Relaxed point defects in Sc3Zr3Ni2 (Cm)

Each is one defect in a periodic cell, named by the atoms that it adds and removes. Nearby atoms may have rearranged, and its site needn't be the most stable one. Unless it was free, the lattice is the bulk crystal's, which may come from another functional.

One interstitial H atom (HNi10Sc15Zr15, net moment 5.5 μB), relaxed in r2SCAN with the lattice free:
41
Lattice="-0.3458 0 8.9291 5.5218 8.2488 -0.0208 0 16.4976 0" pbc="T T T"
Sc 4.633 9.87 0.007
Sc 4.654 13.193 -0.005
Sc 4.67 16.498 -0.005
Sc 4.654 19.802 -0.005
Sc 4.633 23.125 0.007
Ni 2.47 8.249 0.094
Ni 2.579 4.946 0.177
Ni 2.58 11.551 0.177
Ni 2.586 14.856 0.19
Ni 2.586 18.139 0.19
H 5.05 8.249 1.123
Sc 1.364 3.307 1.8
Sc 1.377 6.606 1.793
Sc 1.377 9.892 1.793
Sc 1.364 13.191 1.8
Sc 1.373 16.498 1.817
Zr 3.883 8.249 2.799
Zr 3.876 11.554 2.814
Zr 3.882 14.842 2.81
Zr 3.882 18.154 2.81
Zr 3.876 21.441 2.814
Ni 2.741 6.587 4.44
Ni 2.741 9.911 4.44
Ni 2.742 13.196 4.427
Ni 2.759 16.498 4.419
Ni 2.742 19.799 4.427
Sc 0.597 1.646 4.602
Sc 0.596 4.943 4.595
Sc 0.598 8.249 4.585
Sc 0.596 11.555 4.595
Sc 0.597 14.852 4.602
Zr 3.71 8.249 6.189
Zr 3.719 11.558 6.207
Zr 3.712 14.848 6.21
Zr 3.712 18.147 6.21
Zr 3.719 21.437 6.207
Zr 1.24 6.577 7.335
Zr 1.24 9.92 7.335
Zr 1.264 16.498 7.334
Zr 1.261 3.284 7.356
Zr 1.261 13.214 7.356
